Relaxed structures from a DFT study of SiH3Cl adsorbed on hydroxylated anatase TiO2(001), with 4.7 terminal OH per nm²

They can include metastable forms and reference structures, such as a clean host or a free molecule. Learned potentials proposed many of the starting structures, and made any amorphous part.

A slab (ClH15O78SiTi36), relaxed in r2SCAN+rVV10 with the first 63 atoms held:
131
Lattice="11.3252 0 0 0 11.3252 0 0 0 29" pbc="T T F"
H 8.209 0.358 5
H 1.219 0.565 5.51
H 5.074 3.08 5.616
O 7.602 0.597 5.709
H 11.316 2.146 5.725
O 0.296 0.587 5.818
O 3.492 0.589 5.821
H 3.692 1.567 5.768
H 7.426 2.144 5.76
O 11.254 3.138 5.788
O 4.137 3.077 5.883
O 7.269 3.125 5.881
O 0.017 5.879 6.621
O 3.733 5.895 6.627
O 7.56 5.909 6.598
O 11.28 9.149 6.622
O 3.805 9.166 6.598
O 7.571 9.197 6.658
Ti 11.31 4.165 7.205
Ti 3.755 10.856 7.22
Ti 7.536 10.867 7.233
Ti 3.772 4.221 7.28
Ti 7.527 4.213 7.252
Ti 11.322 10.812 7.269
Ti -0.001 7.499 7.414
Ti 3.772 7.538 7.405
Ti 7.549 7.511 7.417
O 9.453 11.131 7.65
O 5.666 11.151 7.643
O 1.909 3.917 7.657
O 9.411 4.004 7.693
O 5.644 4.198 7.778
O 5.663 7.532 7.775
O 9.434 7.519 7.785
O 1.884 7.566 7.78
O 1.871 10.9 7.752
O 3.765 3.738 9.233
O 7.541 3.722 9.218
O 11.323 3.737 9.187
O 7.551 11.246 9.197
O 11.315 11.25 9.237
O 3.781 11.277 9.204
O 3.774 7.502 9.328
O 7.546 7.479 9.333
O 11.324 7.494 9.337
Ti 1.874 3.714 9.639
Ti 9.431 3.734 9.633
Ti 5.655 11.305 9.639
Ti 9.438 11.298 9.65
Ti 5.659 3.75 9.663
Ti 1.887 7.501 9.727
Ti 5.658 7.518 9.728
Ti 9.437 7.51 9.728
Ti 1.89 11.271 9.658
O 1.877 1.839 10.058
O 5.665 1.846 10.059
O 9.434 1.844 10.06
O 1.883 5.615 10.093
O 5.657 5.631 10.125
O 9.435 5.617 10.103
O 1.894 9.389 10.119
O 5.66 9.404 10.093
O 9.427 9.398 10.096
O 1.891 11.281 11.65
O 5.698 11.293 11.649
O 9.384 11.284 11.648
O 1.878 3.728 11.673
O 5.59 3.744 11.672
O 9.501 3.741 11.658
O 1.883 7.51 11.681
O 5.634 7.508 11.687
O 9.45 7.494 11.683
Ti 1.883 9.417 12.049
Ti 5.698 9.418 12.047
Ti 9.384 9.41 12.045
Ti 1.89 1.849 12.097
Ti 5.671 1.857 12.106
Ti 9.413 1.862 12.082
Ti 1.879 5.606 12.091
Ti 5.59 5.604 12.086
Ti 9.5 5.596 12.088
O 7.549 1.959 12.426
O 7.542 9.315 12.434
O 3.781 9.431 12.446
O 11.305 9.406 12.441
O 0.009 1.766 12.49
O 3.758 1.794 12.531
O 0.007 5.633 12.545
O 7.537 5.58 12.506
O 3.759 5.65 12.526
O 5.668 1.794 14.041
O 9.453 1.802 14.015
O 1.895 5.914 14.031
O 5.684 9.317 14.014
O 9.401 9.304 14.01
O 1.878 9.407 14.007
O 1.86 1.723 14.085
O 5.624 5.741 14.111
O 9.441 5.747 14.086
Ti 3.781 9.426 14.343
Ti 11.303 9.386 14.336
Ti 7.551 5.653 14.364
Ti 0.004 1.436 14.463
Ti 3.79 1.469 14.528
Ti 7.568 1.71 14.51
Ti 0.019 6.052 14.547
Ti 3.757 6.085 14.518
Ti 7.543 9.474 14.451
O 7.543 11.239 14.475
O 7.527 3.823 14.898
O 11.248 11.077 15.043
O 7.539 7.471 15.12
O 11.31 7.746 15.143
O 3.772 7.754 15.121
O 3.817 11.074 15.089
H 7.485 3.705 15.86
O 3.809 2.461 15.976
O 11.161 2.483 15.99
H 0.088 4.029 16.036
O 0.181 5.026 15.978
O 3.519 5.034 16.013
H 3.778 3.448 16.072
O 7.762 1.799 16.353
H 10.308 2.362 16.436
H 2.629 5.089 16.395
H 7.575 5.612 16.451
Si 7.573 7.138 16.755
H 7.679 0.975 16.852
Cl 7.569 9.683 16.861
H 6.317 7.223 17.517
H 8.852 7.232 17.475

A slab (ClH15O78SiTi36), relaxed in r2SCAN+rVV10 with the first 63 atoms held:
131
Lattice="11.3252 0 0 0 11.3252 0 0 0 29" pbc="T T F"
H 8.209 0.358 5
H 1.219 0.565 5.51
H 5.074 3.08 5.616
O 7.602 0.597 5.709
H 11.316 2.146 5.725
O 0.296 0.587 5.818
O 3.492 0.589 5.821
H 3.692 1.567 5.768
H 7.426 2.144 5.76
O 11.254 3.138 5.788
O 4.137 3.077 5.883
O 7.269 3.125 5.881
O 0.017 5.879 6.621
O 3.733 5.895 6.627
O 7.56 5.909 6.598
O 11.28 9.149 6.622
O 3.805 9.166 6.598
O 7.571 9.197 6.658
Ti 11.31 4.165 7.205
Ti 3.755 10.856 7.22
Ti 7.536 10.867 7.233
Ti 3.772 4.221 7.28
Ti 7.527 4.213 7.252
Ti 11.322 10.812 7.269
Ti -0.001 7.499 7.414
Ti 3.772 7.538 7.405
Ti 7.549 7.511 7.417
O 9.453 11.131 7.65
O 5.666 11.151 7.643
O 1.909 3.917 7.657
O 9.411 4.004 7.693
O 5.644 4.198 7.778
O 5.663 7.532 7.775
O 9.434 7.519 7.785
O 1.884 7.566 7.78
O 1.871 10.9 7.752
O 3.765 3.738 9.233
O 7.541 3.722 9.218
O 11.323 3.737 9.187
O 7.551 11.246 9.197
O 11.315 11.25 9.237
O 3.781 11.277 9.204
O 3.774 7.502 9.328
O 7.546 7.479 9.333
O 11.324 7.494 9.337
Ti 1.874 3.714 9.639
Ti 9.431 3.734 9.633
Ti 5.655 11.305 9.639
Ti 9.438 11.298 9.65
Ti 5.659 3.75 9.663
Ti 1.887 7.501 9.727
Ti 5.658 7.518 9.728
Ti 9.437 7.51 9.728
Ti 1.89 11.271 9.658
O 1.877 1.839 10.058
O 5.665 1.846 10.059
O 9.434 1.844 10.06
O 1.883 5.615 10.093
O 5.657 5.631 10.125
O 9.435 5.617 10.103
O 1.894 9.389 10.119
O 5.66 9.404 10.093
O 9.427 9.398 10.096
O 5.658 11.293 11.639
O 9.424 11.282 11.631
O 1.882 3.73 11.673
O 5.622 3.74 11.682
O 9.463 3.737 11.67
O 1.881 7.511 11.674
O 5.648 7.511 11.689
O 9.436 7.499 11.689
O 1.888 11.286 11.654
Ti 1.881 9.418 12.043
Ti 5.67 9.419 12.034
Ti 9.411 9.411 12.033
Ti 1.889 1.857 12.104
Ti 5.668 1.853 12.113
Ti 9.417 1.853 12.079
Ti 1.88 5.611 12.093
Ti 5.611 5.602 12.103
Ti 9.478 5.593 12.106
O 7.547 1.881 12.445
O 3.773 9.422 12.441
O 7.542 9.389 12.409
O 11.312 9.402 12.439
O 0.009 1.798 12.505
O 3.756 1.814 12.546
O 3.767 5.64 12.532
O 7.537 5.605 12.549
O 11.324 5.62 12.544
O 9.442 1.644 13.994
O 5.673 1.712 14.045
O 1.892 5.987 14.008
O 5.673 9.324 13.997
O 1.879 9.386 14.002
O 9.408 9.352 13.999
O 1.859 1.707 14.098
O 5.626 5.756 14.123
O 9.443 5.758 14.096
Ti 3.77 9.412 14.35
Ti 11.313 9.384 14.346
Ti 7.547 5.642 14.44
Ti 7.538 9.446 14.365
Ti 0.002 1.416 14.473
Ti 3.79 1.448 14.537
Ti 7.574 1.635 14.517
Ti 0.015 6.058 14.54
Ti 3.758 6.086 14.518
O 7.525 3.759 14.729
O 7.493 11.177 14.768
O 7.543 7.539 15.09
O 3.789 7.757 15.143
O 3.801 11.053 15.108
O 11.289 11.058 15.081
O 11.287 7.754 15.154
H 7.542 3.655 15.701
O 11.038 2.499 15.946
O 0.256 5.007 15.944
O 3.831 2.445 15.979
H 0.072 4.023 16.014
O 3.432 5.001 15.963
H 3.774 3.433 16.069
O 7.934 1.95 16.338
H 10.129 2.435 16.291
H 2.505 5.013 16.261
H 7.663 9.435 16.327
Si 7.646 7.899 16.723
H 7.828 1.205 16.937
Cl 7.607 5.519 16.974
H 8.955 7.919 17.399
H 6.418 7.977 17.532

A slab (ClH15O78SiTi36), relaxed in r2SCAN+rVV10 with the first 63 atoms held:
131
Lattice="11.3252 0 0 0 11.3252 0 0 0 29" pbc="T T F"
H 8.209 0.358 5
H 1.219 0.565 5.51
H 5.074 3.08 5.616
O 7.602 0.597 5.709
H 11.316 2.146 5.725
O 0.296 0.587 5.818
O 3.492 0.589 5.821
H 3.692 1.567 5.768
H 7.426 2.144 5.76
O 11.254 3.138 5.788
O 4.137 3.077 5.883
O 7.269 3.125 5.881
O 0.017 5.879 6.621
O 3.733 5.895 6.627
O 7.56 5.909 6.598
O 11.28 9.149 6.622
O 3.805 9.166 6.598
O 7.571 9.197 6.658
Ti 11.31 4.165 7.205
Ti 3.755 10.856 7.22
Ti 7.536 10.867 7.233
Ti 3.772 4.221 7.28
Ti 7.527 4.213 7.252
Ti 11.322 10.812 7.269
Ti -0.001 7.499 7.414
Ti 3.772 7.538 7.405
Ti 7.549 7.511 7.417
O 9.453 11.131 7.65
O 5.666 11.151 7.643
O 1.909 3.917 7.657
O 9.411 4.004 7.693
O 5.644 4.198 7.778
O 5.663 7.532 7.775
O 9.434 7.519 7.785
O 1.884 7.566 7.78
O 1.871 10.9 7.752
O 3.765 3.738 9.233
O 7.541 3.722 9.218
O 11.323 3.737 9.187
O 7.551 11.246 9.197
O 11.315 11.25 9.237
O 3.781 11.277 9.204
O 3.774 7.502 9.328
O 7.546 7.479 9.333
O 11.324 7.494 9.337
Ti 1.874 3.714 9.639
Ti 9.431 3.734 9.633
Ti 5.655 11.305 9.639
Ti 9.438 11.298 9.65
Ti 5.659 3.75 9.663
Ti 1.887 7.501 9.727
Ti 5.658 7.518 9.728
Ti 9.437 7.51 9.728
Ti 1.89 11.271 9.658
O 1.877 1.839 10.058
O 5.665 1.846 10.059
O 9.434 1.844 10.06
O 1.883 5.615 10.093
O 5.657 5.631 10.125
O 9.435 5.617 10.103
O 1.894 9.389 10.119
O 5.66 9.404 10.093
O 9.427 9.398 10.096
O 5.648 11.286 11.605
O 9.438 11.295 11.637
O 1.872 3.721 11.671
O 5.663 3.721 11.692
O 9.434 3.723 11.678
O 1.883 7.512 11.671
O 5.661 7.517 11.701
O 9.43 7.508 11.688
O 1.883 11.294 11.657
Ti 1.882 9.413 12.043
Ti 5.658 9.409 12.034
Ti 9.43 9.414 12.029
Ti 5.652 1.829 12.079
Ti 1.887 1.861 12.103
Ti 9.43 1.865 12.095
Ti 1.881 5.612 12.095
Ti 5.666 5.587 12.124
Ti 9.434 5.601 12.126
O 3.769 9.41 12.437
O 7.545 9.408 12.429
O 11.32 9.386 12.434
O 3.762 1.839 12.531
O 7.552 1.815 12.505
O 11.316 1.807 12.545
O 3.776 5.618 12.525
O 11.323 5.595 12.539
O 7.542 5.61 12.572
O 5.667 1.44 13.974
O 1.896 6.029 13.99
O 1.877 9.43 13.997
O 9.432 9.427 13.973
O 5.661 9.486 13.982
O 1.883 1.728 14.093
O 9.412 1.714 14.095
O 5.629 5.769 14.112
O 9.453 5.863 14.068
Ti 3.772 9.436 14.355
Ti 7.549 9.399 14.353
Ti 11.313 9.408 14.351
Ti 0.007 1.445 14.51
Ti 3.788 1.424 14.516
Ti 7.539 1.393 14.472
Ti 0.011 6.089 14.509
Ti 3.771 6.099 14.48
Ti 7.554 6.04 14.553
O 3.812 7.78 15.11
O 7.505 7.759 15.102
O 11.31 7.79 15.139
O 7.589 11.062 15.139
O 11.303 11.108 15.093
O 3.73 11.068 15.16
O 4.09 2.502 15.898
O 7.172 2.497 15.903
O 0.248 5.035 15.91
O 3.42 4.976 15.904
O 11.296 2.499 16.034
H 3.864 3.476 15.969
H 0.111 4.05 16.019
O 7.614 5.043 15.998
H 6.222 2.513 16.133
H 7.534 4.054 16.054
H 2.485 4.983 16.176
H 10.741 2.207 16.767
H 9.336 0.888 17.223
Cl 9.336 9.335 17.433
H 7.247 11.266 18.023
Si 8.718 11.184 18.087
H 9.201 0.028 19.473
